Relaxed structures from a DFT study of these cases:
- 1-hexyne adsorbed on bare TiN(100)
- the reaction BuCCH → C6H10* (in which its C bonds to the surface's N; BuCCH = 1-hexyne) on bare TiN(100)
- the reaction BuCCH → C6H9* + H* (by C-H scission, with the H going to the surface's N; BuCCH = 1-hexyne) on bare TiN(100)
- the reaction BuCCH → C6H9* + H* (by C-H scission, on the surface's metal atoms; BuCCH = 1-hexyne) on bare TiN(100)

They can include metastable forms and reference structures, such as a clean host or a free molecule. Learned potentials proposed many of the starting structures, and made any amorphous part.

A slab (C6H10N52Ti52), relaxed in r2SCAN+rVV10 with the first 52 atoms held:
120
Lattice="10.77 0 0 0 10.77 0 0 0 27.5" pbc="T T F"
N 0 0 6
Ti 2.071 0.414 6
N 4.142 0.828 6
Ti 6.214 1.243 6
N 8.285 1.657 6
Ti 10.356 2.071 6
N 1.657 2.485 6
Ti 3.728 2.9 6
N 5.799 3.314 6
Ti 7.87 3.728 6
N 9.942 4.142 6
Ti 1.243 4.557 6
N 3.314 4.971 6
Ti 5.385 5.385 6
N 7.456 5.799 6
Ti 9.527 6.214 6
N 0.828 6.628 6
Ti 2.9 7.042 6
N 4.971 7.456 6
Ti 7.042 7.87 6
N 9.113 8.285 6
Ti 0.414 8.699 6
N 2.485 9.113 6
Ti 4.557 9.527 6
N 6.628 9.942 6
Ti 8.699 10.356 6
Ti 0 0 8.112
N 2.071 0.414 8.112
Ti 4.142 0.828 8.112
N 6.214 1.243 8.112
Ti 8.285 1.657 8.112
N 10.356 2.071 8.112
Ti 1.657 2.485 8.112
N 3.728 2.9 8.112
Ti 5.799 3.314 8.112
N 7.87 3.728 8.112
Ti 9.942 4.142 8.112
N 1.243 4.557 8.112
Ti 3.314 4.971 8.112
N 5.385 5.385 8.112
Ti 7.456 5.799 8.112
N 9.527 6.214 8.112
Ti 0.828 6.628 8.112
N 2.9 7.042 8.112
Ti 4.971 7.456 8.112
N 7.042 7.87 8.112
Ti 9.113 8.285 8.112
N 0.414 8.699 8.112
Ti 2.485 9.113 8.112
N 4.557 9.527 8.112
Ti 6.628 9.942 8.112
N 8.699 10.356 8.112
N 0.001 0.002 10.242
N 4.141 0.829 10.239
Ti 6.205 1.242 10.23
N 8.286 1.658 10.242
Ti 10.37 2.073 10.23
Ti 3.717 2.891 10.238
N 5.797 3.313 10.242
Ti 7.873 3.727 10.224
N 9.943 4.142 10.241
Ti 1.247 4.539 10.244
N 3.315 4.968 10.242
Ti 5.386 5.382 10.225
N 7.457 5.798 10.24
Ti 9.528 6.214 10.224
N 0.83 6.625 10.241
Ti 2.9 7.04 10.221
N 4.97 7.456 10.24
Ti 7.042 7.87 10.226
N 9.113 8.286 10.239
Ti 0.414 8.703 10.221
N 2.485 9.117 10.241
Ti 4.555 9.533 10.229
N 6.628 9.942 10.238
Ti 8.697 10.357 10.225
Ti 2.074 0.433 10.252
N 1.657 2.486 10.251
Ti 8.284 1.658 12.234
Ti 5.803 3.317 12.234
Ti 9.934 4.143 12.234
Ti 3.32 4.973 12.235
Ti 7.456 5.8 12.235
Ti 0.828 6.632 12.232
Ti 4.972 7.454 12.234
Ti 9.114 8.283 12.235
Ti 2.483 9.109 12.231
Ti 6.634 9.939 12.232
Ti 10.762 10.767 12.235
Ti 4.15 0.829 12.254
Ti 1.655 2.475 12.315
N 2.071 0.403 12.391
N 6.218 1.242 12.387
N 10.345 2.068 12.375
N 3.737 2.905 12.383
N 7.871 3.729 12.392
N 1.238 4.576 12.378
N 5.386 5.386 12.392
N 9.526 6.215 12.392
N 2.901 7.042 12.392
N 7.043 7.87 12.392
N 0.413 8.697 12.394
N 4.56 9.518 12.382
N 8.698 10.355 12.393
H 4.353 10.737 14.523
H 1.286 4.118 14.784
H 1.844 10.652 14.846
H 4.29 1.71 14.886
C 1.468 3.085 14.963
H 6.594 0.811 15.176
C 1.653 1.921 15.234
C 4.437 0.716 15.327
C 1.925 0.573 15.695
C 5.829 0.62 15.933
C 3.321 0.447 16.326
H 1.153 0.287 16.417
H 6.009 10.398 16.354
H 5.96 1.352 16.734
H 3.424 10.206 16.733
H 3.399 1.141 17.169

A slab (C6H10N52Ti52), relaxed in r2SCAN+rVV10 with the first 52 atoms held:
120
Lattice="10.77 0 0 0 10.77 0 0 0 27.5" pbc="T T F"
N 0 0 6
Ti 2.071 0.414 6
N 4.142 0.828 6
Ti 6.214 1.243 6
N 8.285 1.657 6
Ti 10.356 2.071 6
N 1.657 2.485 6
Ti 3.728 2.9 6
N 5.799 3.314 6
Ti 7.87 3.728 6
N 9.942 4.142 6
Ti 1.243 4.557 6
N 3.314 4.971 6
Ti 5.385 5.385 6
N 7.456 5.799 6
Ti 9.527 6.214 6
N 0.828 6.628 6
Ti 2.9 7.042 6
N 4.971 7.456 6
Ti 7.042 7.87 6
N 9.113 8.285 6
Ti 0.414 8.699 6
N 2.485 9.113 6
Ti 4.557 9.527 6
N 6.628 9.942 6
Ti 8.699 10.356 6
Ti 0 0 8.112
N 2.071 0.414 8.112
Ti 4.142 0.828 8.112
N 6.214 1.243 8.112
Ti 8.285 1.657 8.112
N 10.356 2.071 8.112
Ti 1.657 2.485 8.112
N 3.728 2.9 8.112
Ti 5.799 3.314 8.112
N 7.87 3.728 8.112
Ti 9.942 4.142 8.112
N 1.243 4.557 8.112
Ti 3.314 4.971 8.112
N 5.385 5.385 8.112
Ti 7.456 5.799 8.112
N 9.527 6.214 8.112
Ti 0.828 6.628 8.112
N 2.9 7.042 8.112
Ti 4.971 7.456 8.112
N 7.042 7.87 8.112
Ti 9.113 8.285 8.112
N 0.414 8.699 8.112
Ti 2.485 9.113 8.112
N 4.557 9.527 8.112
Ti 6.628 9.942 8.112
N 8.699 10.356 8.112
N 0 -0.001 10.232
Ti 2.072 0.413 10.227
N 4.143 0.828 10.24
Ti 6.214 1.241 10.228
N 8.285 1.655 10.242
Ti 10.356 2.068 10.227
N 1.657 2.485 10.24
Ti 3.728 2.899 10.228
N 5.8 3.313 10.24
Ti 7.871 3.73 10.223
N 9.941 4.144 10.242
Ti 1.242 4.557 10.225
N 3.313 4.971 10.241
Ti 5.383 5.386 10.225
N 7.456 5.8 10.239
Ti 9.526 6.227 10.237
N 0.827 6.628 10.243
Ti 2.896 7.042 10.226
N 4.973 7.457 10.243
Ti 7.055 7.873 10.239
N 9.113 8.285 10.249
Ti 0.401 8.696 10.236
N 2.484 9.112 10.237
Ti 4.56 9.527 10.226
N 6.629 9.941 10.244
Ti 8.701 10.343 10.235
Ti 0.002 0.007 12.225
Ti 4.142 0.828 12.237
Ti 8.283 1.659 12.234
Ti 1.658 2.488 12.235
Ti 5.798 3.312 12.236
Ti 9.941 4.14 12.236
Ti 3.315 4.971 12.237
Ti 7.453 5.793 12.228
Ti 0.829 6.624 12.239
Ti 4.97 7.455 12.237
Ti 2.486 9.112 12.23
Ti 6.627 9.942 12.241
Ti 9.12 8.292 12.308
N 2.072 0.413 12.387
N 6.213 1.244 12.394
N 10.356 2.072 12.398
N 3.728 2.899 12.396
N 7.869 3.728 12.392
N 1.243 4.556 12.392
N 5.384 5.384 12.393
N 9.53 6.202 12.388
N 2.9 7.041 12.395
N 7.033 7.867 12.39
N 0.424 8.702 12.375
N 4.557 9.527 12.391
N 8.697 10.365 12.38
H 10.26 0.064 14.657
H 1.468 9.229 14.772
H 8.252 7.079 14.989
C 8.873 7.94 15.016
H 3.76 10.289 15
H 1.717 0.96 15.074
C 9.562 8.922 15.163
C 10.387 10.08 15.451
C 1.103 9.764 15.657
C 1.924 0.255 15.887
C 3.419 10.743 15.937
H 3.994 0.888 16.094
H 9.988 10.567 16.349
H 1.212 9.074 16.499
H 3.668 10.049 16.743
H 1.599 0.739 16.814

A slab (C6H10N52Ti52), relaxed in r2SCAN+rVV10 with the first 52 atoms held:
120
Lattice="10.77 0 0 0 10.77 0 0 0 27.5" pbc="T T F"
N 0 0 6
Ti 2.071 0.414 6
N 4.142 0.828 6
Ti 6.214 1.243 6
N 8.285 1.657 6
Ti 10.356 2.071 6
N 1.657 2.485 6
Ti 3.728 2.9 6
N 5.799 3.314 6
Ti 7.87 3.728 6
N 9.942 4.142 6
Ti 1.243 4.557 6
N 3.314 4.971 6
Ti 5.385 5.385 6
N 7.456 5.799 6
Ti 9.527 6.214 6
N 0.828 6.628 6
Ti 2.9 7.042 6
N 4.971 7.456 6
Ti 7.042 7.87 6
N 9.113 8.285 6
Ti 0.414 8.699 6
N 2.485 9.113 6
Ti 4.557 9.527 6
N 6.628 9.942 6
Ti 8.699 10.356 6
Ti 0 0 8.112
N 2.071 0.414 8.112
Ti 4.142 0.828 8.112
N 6.214 1.243 8.112
Ti 8.285 1.657 8.112
N 10.356 2.071 8.112
Ti 1.657 2.485 8.112
N 3.728 2.9 8.112
Ti 5.799 3.314 8.112
N 7.87 3.728 8.112
Ti 9.942 4.142 8.112
N 1.243 4.557 8.112
Ti 3.314 4.971 8.112
N 5.385 5.385 8.112
Ti 7.456 5.799 8.112
N 9.527 6.214 8.112
Ti 0.828 6.628 8.112
N 2.9 7.042 8.112
Ti 4.971 7.456 8.112
N 7.042 7.87 8.112
Ti 9.113 8.285 8.112
N 0.414 8.699 8.112
Ti 2.485 9.113 8.112
N 4.557 9.527 8.112
Ti 6.628 9.942 8.112
N 8.699 10.356 8.112
Ti 2.071 0.413 10.223
N 4.142 0.829 10.241
Ti 6.213 1.242 10.226
N 8.285 1.657 10.24
Ti 10.357 2.075 10.225
N 1.656 2.489 10.24
Ti 3.725 2.905 10.229
N 5.799 3.314 10.239
Ti 7.87 3.729 10.225
N 9.942 4.145 10.235
Ti 1.244 4.573 10.248
N 3.313 4.971 10.239
Ti 5.377 5.385 10.227
N 7.457 5.8 10.242
Ti 9.54 6.216 10.23
N 0.829 6.628 10.25
Ti 2.888 7.034 10.239
N 4.969 7.455 10.242
Ti 7.045 7.87 10.225
N 9.114 8.284 10.243
Ti 0.417 8.682 10.243
N 2.486 9.11 10.241
Ti 4.557 9.524 10.225
N 6.628 9.94 10.24
Ti 8.7 10.357 10.225
N 0.002 10.768 10.242
Ti 0 0.002 12.235
Ti 4.144 0.829 12.234
Ti 8.285 1.655 12.235
Ti 1.658 2.484 12.232
Ti 5.804 3.311 12.232
Ti 9.931 4.139 12.228
Ti 7.453 5.8 12.234
Ti 4.974 7.457 12.236
Ti 9.108 8.285 12.239
Ti 2.494 9.117 12.232
Ti 6.627 9.942 12.235
Ti 3.322 4.97 12.252
Ti 0.821 6.622 12.311
N 2.074 0.415 12.395
N 6.214 1.242 12.393
N 10.355 2.07 12.396
N 3.731 2.895 12.385
N 7.869 3.727 12.394
N 1.244 4.546 12.38
N 5.389 5.384 12.389
N 9.514 6.209 12.372
N 2.907 7.046 12.39
N 7.042 7.871 12.393
N 0.41 8.716 12.384
N 4.558 9.528 12.392
N 8.698 10.357 12.392
H 0.112 4.019 14.595
H 2.861 5.298 14.619
H 4.29 4.272 14.918
H 0.912 8.226 14.888
H 2.243 2.865 14.976
C 0.728 7.182 14.97
C 0.483 6.011 15.147
C 3.367 4.66 15.354
C 0.16 4.64 15.501
C 2.465 3.528 15.824
H 9.928 4.639 15.943
H 3.638 5.325 16.179
H 3.012 2.911 16.543
C 1.154 3.97 16.468
H 0.652 3.09 16.88
H 1.353 4.645 17.306

A slab (C6H10N52Ti52), relaxed in r2SCAN+rVV10 with the first 52 atoms held:
120
Lattice="10.77 0 0 0 10.77 0 0 0 27.5" pbc="T T F"
N 0 0 6
Ti 2.071 0.414 6
N 4.142 0.828 6
Ti 6.214 1.243 6
N 8.285 1.657 6
Ti 10.356 2.071 6
N 1.657 2.485 6
Ti 3.728 2.9 6
N 5.799 3.314 6
Ti 7.87 3.728 6
N 9.942 4.142 6
Ti 1.243 4.557 6
N 3.314 4.971 6
Ti 5.385 5.385 6
N 7.456 5.799 6
Ti 9.527 6.214 6
N 0.828 6.628 6
Ti 2.9 7.042 6
N 4.971 7.456 6
Ti 7.042 7.87 6
N 9.113 8.285 6
Ti 0.414 8.699 6
N 2.485 9.113 6
Ti 4.557 9.527 6
N 6.628 9.942 6
Ti 8.699 10.356 6
Ti 0 0 8.112
N 2.071 0.414 8.112
Ti 4.142 0.828 8.112
N 6.214 1.243 8.112
Ti 8.285 1.657 8.112
N 10.356 2.071 8.112
Ti 1.657 2.485 8.112
N 3.728 2.9 8.112
Ti 5.799 3.314 8.112
N 7.87 3.728 8.112
Ti 9.942 4.142 8.112
N 1.243 4.557 8.112
Ti 3.314 4.971 8.112
N 5.385 5.385 8.112
Ti 7.456 5.799 8.112
N 9.527 6.214 8.112
Ti 0.828 6.628 8.112
N 2.9 7.042 8.112
Ti 4.971 7.456 8.112
N 7.042 7.87 8.112
Ti 9.113 8.285 8.112
N 0.414 8.699 8.112
Ti 2.485 9.113 8.112
N 4.557 9.527 8.112
Ti 6.628 9.942 8.112
N 8.699 10.356 8.112
Ti 2.069 0.413 10.229
N 4.142 0.832 10.237
Ti 6.225 1.222 10.236
Ti 10.347 2.061 10.237
N 1.657 2.486 10.237
Ti 3.731 2.906 10.216
N 5.801 3.31 10.237
Ti 7.87 3.719 10.23
N 9.941 4.143 10.239
Ti 1.244 4.556 10.216
N 3.314 4.972 10.234
Ti 5.385 5.385 10.217
N 7.456 5.803 10.238
Ti 9.528 6.22 10.232
N 0.829 6.627 10.237
Ti 2.901 7.039 10.218
N 4.971 7.455 10.24
Ti 7.038 7.9 10.237
N 9.112 8.286 10.244
Ti 0.407 8.701 10.236
N 2.488 9.111 10.234
Ti 4.564 9.528 10.209
Ti 8.691 10.355 10.211
N -0.001 10.768 10.23
N 8.286 1.653 10.251
N 6.628 9.944 10.268
Ti 0.125 0.01 12.216
Ti 4.116 0.852 12.231
Ti 1.66 2.504 12.233
Ti 5.782 3.325 12.237
Ti 9.949 4.161 12.235
Ti 3.313 4.972 12.229
Ti 7.449 5.776 12.231
Ti 0.845 6.624 12.233
Ti 4.969 7.426 12.234
Ti 9.134 8.194 12.242
Ti 2.507 9.099 12.229
N 6.193 1.262 12.333
Ti 8.275 1.738 12.261
N 2.093 0.423 12.41
N 10.365 2.068 12.389
N 3.723 2.909 12.383
N 7.865 3.726 12.407
N 1.245 4.557 12.387
N 5.378 5.388 12.385
N 9.529 6.206 12.41
N 2.898 7.034 12.387
N 7.04 7.859 12.367
N 0.421 8.698 12.393
N 4.541 9.52 12.417
Ti 6.471 9.918 12.395
N 8.789 10.355 12.411
C 8.607 10.468 13.832
C 7.365 10.265 14.337
H 9.508 10.699 14.441
H 5.138 3.207 14.726
H 7.436 2.158 14.842
H 5.26 0.814 15.236
H 6.366 4.338 15.338
C 5.841 3.402 15.549
C 6.798 2.235 15.731
C 7.017 10.46 15.769
C 6.089 0.905 15.951
H 6.496 9.572 16.143
H 5.222 3.558 16.437
H 7.914 10.597 16.396
H 7.476 2.431 16.569
H 5.646 0.886 16.952

A slab (C6H10N52Ti52), relaxed in r2SCAN+rVV10 with the first 52 atoms held:
120
Lattice="10.77 0 0 0 10.77 0 0 0 27.5" pbc="T T F"
N 0 0 6
Ti 2.071 0.414 6
N 4.142 0.828 6
Ti 6.214 1.243 6
N 8.285 1.657 6
Ti 10.356 2.071 6
N 1.657 2.485 6
Ti 3.728 2.9 6
N 5.799 3.314 6
Ti 7.87 3.728 6
N 9.942 4.142 6
Ti 1.243 4.557 6
N 3.314 4.971 6
Ti 5.385 5.385 6
N 7.456 5.799 6
Ti 9.527 6.214 6
N 0.828 6.628 6
Ti 2.9 7.042 6
N 4.971 7.456 6
Ti 7.042 7.87 6
N 9.113 8.285 6
Ti 0.414 8.699 6
N 2.485 9.113 6
Ti 4.557 9.527 6
N 6.628 9.942 6
Ti 8.699 10.356 6
Ti 0 0 8.112
N 2.071 0.414 8.112
Ti 4.142 0.828 8.112
N 6.214 1.243 8.112
Ti 8.285 1.657 8.112
N 10.356 2.071 8.112
Ti 1.657 2.485 8.112
N 3.728 2.9 8.112
Ti 5.799 3.314 8.112
N 7.87 3.728 8.112
Ti 9.942 4.142 8.112
N 1.243 4.557 8.112
Ti 3.314 4.971 8.112
N 5.385 5.385 8.112
Ti 7.456 5.799 8.112
N 9.527 6.214 8.112
Ti 0.828 6.628 8.112
N 2.9 7.042 8.112
Ti 4.971 7.456 8.112
N 7.042 7.87 8.112
Ti 9.113 8.285 8.112
N 0.414 8.699 8.112
Ti 2.485 9.113 8.112
N 4.557 9.527 8.112
Ti 6.628 9.942 8.112
N 8.699 10.356 8.112
Ti 2.062 0.406 10.237
N 4.141 0.83 10.237
Ti 6.216 1.248 10.217
N 8.287 1.654 10.237
Ti 10.356 2.061 10.232
N 1.656 2.486 10.241
Ti 3.728 2.899 10.216
N 5.8 3.315 10.234
Ti 7.87 3.728 10.216
N 9.941 4.144 10.238
Ti 1.243 4.563 10.233
N 3.315 4.97 10.237
Ti 5.386 5.382 10.217
N 7.456 5.798 10.24
Ti 9.522 6.242 10.235
N 0.827 6.629 10.244
Ti 2.892 7.043 10.237
N 4.974 7.455 10.234
Ti 7.049 7.871 10.209
Ti 0.408 8.698 10.211
N 2.486 9.111 10.229
Ti 4.554 9.527 10.228
N 6.627 9.944 10.237
Ti 8.711 10.336 10.235
N 9.114 8.287 10.268
N 0.001 10.766 10.252
Ti 4.145 0.848 12.232
Ti 8.266 1.669 12.238
Ti 1.664 2.504 12.238
Ti 5.797 3.315 12.229
Ti 9.934 4.118 12.231
Ti 3.332 4.966 12.233
Ti 7.453 5.769 12.234
Ti 0.849 6.538 12.242
Ti 4.992 7.443 12.229
Ti 2.611 9.125 12.215
Ti 6.601 9.965 12.231
Ti 10.758 0.082 12.263
N 8.678 10.374 12.334
N 2.08 0.412 12.39
N 6.209 1.251 12.383
N 10.35 2.069 12.408
N 3.73 2.901 12.387
N 7.864 3.73 12.385
N 1.244 4.549 12.408
N 5.383 5.378 12.387
N 9.525 6.203 12.366
N 2.906 7.042 12.393
N 7.026 7.864 12.416
Ti 8.956 8.258 12.395
N 0.504 8.699 12.405
N 4.578 9.537 12.408
C 0.329 8.805 13.827
C 9.861 8.594 14.336
H 1.231 9.04 14.434
H 7.618 1.52 14.746
H 9.917 0.481 14.845
H 7.753 9.892 15.251
H 8.84 2.652 15.362
C 8.321 1.714 15.569
C 9.286 0.551 15.739
C 9.52 8.78 15.77
C 8.585 9.988 15.961
H 9.008 7.886 16.144
H 10.42 8.92 16.392
H 7.705 1.861 16.46
H 9.97 0.748 16.572
H 8.149 9.965 16.965

A slab (C6H10N52Ti52), relaxed in r2SCAN+rVV10 with the first 52 atoms held:
120
Lattice="10.77 0 0 0 10.77 0 0 0 27.5" pbc="T T F"
N 0 0 6
Ti 2.071 0.414 6
N 4.142 0.828 6
Ti 6.214 1.243 6
N 8.285 1.657 6
Ti 10.356 2.071 6
N 1.657 2.485 6
Ti 3.728 2.9 6
N 5.799 3.314 6
Ti 7.87 3.728 6
N 9.942 4.142 6
Ti 1.243 4.557 6
N 3.314 4.971 6
Ti 5.385 5.385 6
N 7.456 5.799 6
Ti 9.527 6.214 6
N 0.828 6.628 6
Ti 2.9 7.042 6
N 4.971 7.456 6
Ti 7.042 7.87 6
N 9.113 8.285 6
Ti 0.414 8.699 6
N 2.485 9.113 6
Ti 4.557 9.527 6
N 6.628 9.942 6
Ti 8.699 10.356 6
Ti 0 0 8.112
N 2.071 0.414 8.112
Ti 4.142 0.828 8.112
N 6.214 1.243 8.112
Ti 8.285 1.657 8.112
N 10.356 2.071 8.112
Ti 1.657 2.485 8.112
N 3.728 2.9 8.112
Ti 5.799 3.314 8.112
N 7.87 3.728 8.112
Ti 9.942 4.142 8.112
N 1.243 4.557 8.112
Ti 3.314 4.971 8.112
N 5.385 5.385 8.112
Ti 7.456 5.799 8.112
N 9.527 6.214 8.112
Ti 0.828 6.628 8.112
N 2.9 7.042 8.112
Ti 4.971 7.456 8.112
N 7.042 7.87 8.112
Ti 9.113 8.285 8.112
N 0.414 8.699 8.112
Ti 2.485 9.113 8.112
N 4.557 9.527 8.112
Ti 6.628 9.942 8.112
N 8.699 10.356 8.112
N -0.001 0.002 10.236
Ti 2.067 0.418 10.219
N 4.14 0.829 10.243
Ti 6.207 1.264 10.225
N 8.284 1.657 10.238
Ti 10.354 2.074 10.223
N 1.661 2.488 10.238
Ti 3.752 2.909 10.233
Ti 7.843 3.725 10.225
N 9.941 4.141 10.237
Ti 1.251 4.558 10.233
N 3.316 4.972 10.243
Ti 5.391 5.363 10.238
N 7.456 5.797 10.24
Ti 9.523 6.207 10.235
N 0.827 6.628 10.237
Ti 2.906 7.04 10.228
N 4.973 7.452 10.241
Ti 7.039 7.863 10.229
N 9.112 8.285 10.237
Ti 0.413 8.7 10.218
N 2.484 9.115 10.237
Ti 4.557 9.526 10.228
N 6.628 9.945 10.235
Ti 8.7 10.357 10.216
N 5.798 3.313 10.262
Ti 10.769 0.001 12.232
Ti 4.125 0.805 12.242
Ti 8.307 1.655 12.232
Ti 1.653 2.47 12.232
Ti 3.221 4.966 12.235
Ti 7.549 5.81 12.232
Ti 0.805 6.639 12.234
Ti 4.959 7.556 12.231
Ti 9.111 8.303 12.232
Ti 2.467 9.118 12.233
Ti 6.638 9.962 12.229
N 7.892 3.73 12.296
Ti 9.967 4.133 12.25
N 2.063 0.414 12.389
N 6.219 1.223 12.387
N 10.356 2.064 12.384
N 3.719 2.898 12.374
Ti 5.808 3.181 12.421
N 1.241 4.554 12.404
N 9.531 6.22 12.404
N 2.894 7.049 12.387
N 7.042 7.875 12.39
N 0.411 8.704 12.387
N 4.549 9.536 12.404
N 8.703 10.355 12.385
N 5.364 5.442 12.471
H 5.475 5.193 13.474
C 6.117 3.54 14.529
H 9.052 3.819 14.452
H 10.567 4.59 15
H 10.719 2.159 15.346
C 9.669 4.053 15.334
C 6.683 3.937 15.544
H 8.631 5.906 15.658
C 10.071 2.745 16.002
H 9.196 2.132 16.228
C 8.837 4.985 16.213
C 7.494 4.378 16.669
H 10.61 2.926 16.935
H 9.413 5.268 17.101
H 7.682 3.534 17.343
H 6.955 5.121 17.267

A slab (C6H10N52Ti52), relaxed in r2SCAN+rVV10 with the first 52 atoms held:
120
Lattice="10.77 0 0 0 10.77 0 0 0 27.5" pbc="T T F"
N 0 0 6
Ti 2.071 0.414 6
N 4.142 0.828 6
Ti 6.214 1.243 6
N 8.285 1.657 6
Ti 10.356 2.071 6
N 1.657 2.485 6
Ti 3.728 2.9 6
N 5.799 3.314 6
Ti 7.87 3.728 6
N 9.942 4.142 6
Ti 1.243 4.557 6
N 3.314 4.971 6
Ti 5.385 5.385 6
N 7.456 5.799 6
Ti 9.527 6.214 6
N 0.828 6.628 6
Ti 2.9 7.042 6
N 4.971 7.456 6
Ti 7.042 7.87 6
N 9.113 8.285 6
Ti 0.414 8.699 6
N 2.485 9.113 6
Ti 4.557 9.527 6
N 6.628 9.942 6
Ti 8.699 10.356 6
Ti 0 0 8.112
N 2.071 0.414 8.112
Ti 4.142 0.828 8.112
N 6.214 1.243 8.112
Ti 8.285 1.657 8.112
N 10.356 2.071 8.112
Ti 1.657 2.485 8.112
N 3.728 2.9 8.112
Ti 5.799 3.314 8.112
N 7.87 3.728 8.112
Ti 9.942 4.142 8.112
N 1.243 4.557 8.112
Ti 3.314 4.971 8.112
N 5.385 5.385 8.112
Ti 7.456 5.799 8.112
N 9.527 6.214 8.112
Ti 0.828 6.628 8.112
N 2.9 7.042 8.112
Ti 4.971 7.456 8.112
N 7.042 7.87 8.112
Ti 9.113 8.285 8.112
N 0.414 8.699 8.112
Ti 2.485 9.113 8.112
N 4.557 9.527 8.112
Ti 6.628 9.942 8.112
N 8.699 10.356 8.112
N 0.006 0.003 10.247
Ti 2.104 0.397 10.235
N 4.141 0.827 10.241
Ti 6.182 1.234 10.231
N 8.281 1.656 10.242
Ti 10.365 2.073 10.227
N 1.66 2.481 10.248
Ti 3.731 2.865 10.23
N 5.798 3.31 10.244
Ti 7.871 3.727 10.229
N 9.947 4.144 10.244
Ti 1.255 4.565 10.243
N 3.315 4.967 10.242
Ti 5.376 5.376 10.235
N 7.454 5.799 10.242
Ti 9.532 6.216 10.233
N 0.831 6.631 10.249
Ti 2.895 7.068 10.218
N 4.968 7.461 10.244
Ti 7.034 7.872 10.223
N 9.115 8.288 10.241
Ti 0.442 8.705 10.223
Ti 4.526 9.552 10.236
N 6.619 9.94 10.247
Ti 8.695 10.358 10.228
N 2.486 9.115 10.262
Ti 8.292 1.659 12.233
Ti 1.658 2.482 12.245
Ti 5.798 3.31 12.243
Ti 9.947 4.149 12.24
Ti 7.454 5.801 12.237
Ti 4.969 7.454 12.235
Ti 9.105 8.283 12.233
Ti 6.627 9.943 12.244
Ti 10.765 10.765 12.239
N 3.727 2.907 12.349
Ti 3.314 4.965 12.258
Ti 0.841 6.649 12.264
N 2.917 7.018 12.274
N 0.383 8.707 12.312
N 2.06 0.411 12.376
N 6.229 1.245 12.358
N 10.356 2.074 12.388
N 7.873 3.728 12.39
N 1.244 4.557 12.392
N 5.39 5.384 12.385
N 9.526 6.219 12.394
N 7.04 7.871 12.385
N 4.561 9.521 12.371
N 8.696 10.358 12.389
Ti 4.142 0.826 12.474
Ti 2.479 9.113 12.479
H 4.187 0.941 14.222
H 3.268 5.784 14.391
C 2.233 8.5 14.495
H 3.216 4.035 14.819
C 3.269 5.054 15.221
H 5.429 4.965 15.363
H 1.133 5.129 15.406
C 2.042 7.753 15.453
C 4.572 5.228 15.989
C 2.008 5.338 16.032
H 4.707 6.262 16.313
C 1.912 6.792 16.537
H 4.593 4.585 16.872
H 1.96 4.658 16.889
H 0.958 6.923 17.058
H 2.69 6.975 17.286

A slab (C6H10N52Ti52), relaxed in r2SCAN+rVV10 with the first 52 atoms held:
120
Lattice="10.77 0 0 0 10.77 0 0 0 27.5" pbc="T T F"
N 0 0 6
Ti 2.071 0.414 6
N 4.142 0.828 6
Ti 6.214 1.243 6
N 8.285 1.657 6
Ti 10.356 2.071 6
N 1.657 2.485 6
Ti 3.728 2.9 6
N 5.799 3.314 6
Ti 7.87 3.728 6
N 9.942 4.142 6
Ti 1.243 4.557 6
N 3.314 4.971 6
Ti 5.385 5.385 6
N 7.456 5.799 6
Ti 9.527 6.214 6
N 0.828 6.628 6
Ti 2.9 7.042 6
N 4.971 7.456 6
Ti 7.042 7.87 6
N 9.113 8.285 6
Ti 0.414 8.699 6
N 2.485 9.113 6
Ti 4.557 9.527 6
N 6.628 9.942 6
Ti 8.699 10.356 6
Ti 0 0 8.112
N 2.071 0.414 8.112
Ti 4.142 0.828 8.112
N 6.214 1.243 8.112
Ti 8.285 1.657 8.112
N 10.356 2.071 8.112
Ti 1.657 2.485 8.112
N 3.728 2.9 8.112
Ti 5.799 3.314 8.112
N 7.87 3.728 8.112
Ti 9.942 4.142 8.112
N 1.243 4.557 8.112
Ti 3.314 4.971 8.112
N 5.385 5.385 8.112
Ti 7.456 5.799 8.112
N 9.527 6.214 8.112
Ti 0.828 6.628 8.112
N 2.9 7.042 8.112
Ti 4.971 7.456 8.112
N 7.042 7.87 8.112
Ti 9.113 8.285 8.112
N 0.414 8.699 8.112
Ti 2.485 9.113 8.112
N 4.557 9.527 8.112
Ti 6.628 9.942 8.112
N 8.699 10.356 8.112
Ti 2.069 0.413 10.229
N 4.142 0.832 10.237
Ti 6.225 1.222 10.236
Ti 10.347 2.062 10.237
N 1.657 2.486 10.238
Ti 3.731 2.906 10.216
N 5.801 3.31 10.238
Ti 7.87 3.719 10.23
N 9.941 4.143 10.239
Ti 1.244 4.556 10.216
N 3.314 4.972 10.234
Ti 5.385 5.385 10.217
N 7.456 5.803 10.237
Ti 9.527 6.22 10.232
N 0.829 6.627 10.237
Ti 2.9 7.039 10.218
N 4.971 7.455 10.24
Ti 7.038 7.9 10.236
N 9.112 8.286 10.244
Ti 0.408 8.7 10.236
N 2.488 9.111 10.234
Ti 4.564 9.528 10.209
Ti 8.691 10.355 10.211
N 0 10.768 10.23
N 8.286 1.653 10.252
N 6.628 9.944 10.268
Ti 0.125 0.01 12.216
Ti 4.116 0.852 12.231
Ti 1.66 2.504 12.233
Ti 5.782 3.325 12.237
Ti 9.948 4.161 12.236
Ti 3.312 4.972 12.229
Ti 7.449 5.776 12.231
Ti 0.845 6.624 12.233
Ti 4.969 7.426 12.234
Ti 9.133 8.195 12.242
Ti 2.507 9.099 12.229
N 6.193 1.261 12.334
Ti 8.275 1.737 12.261
N 2.093 0.423 12.409
N 10.365 2.068 12.389
N 3.723 2.909 12.383
N 7.865 3.725 12.408
N 1.245 4.557 12.386
N 5.378 5.387 12.385
N 9.529 6.206 12.41
N 2.898 7.034 12.387
N 7.04 7.86 12.366
N 0.421 8.698 12.393
N 4.541 9.521 12.417
Ti 6.471 9.918 12.395
N 8.788 10.356 12.408
C 8.611 10.458 13.831
C 7.37 10.254 14.336
H 9.514 10.684 14.438
H 5.116 3.172 14.747
H 7.416 2.14 14.849
H 5.256 0.774 15.252
H 6.333 4.308 15.373
C 5.816 3.366 15.573
C 6.785 2.207 15.743
C 7.026 10.436 15.771
C 6.088 0.871 15.962
H 6.514 9.54 16.14
H 7.923 10.576 16.396
H 5.197 3.507 16.463
H 7.468 2.404 16.576
H 5.651 0.845 16.966
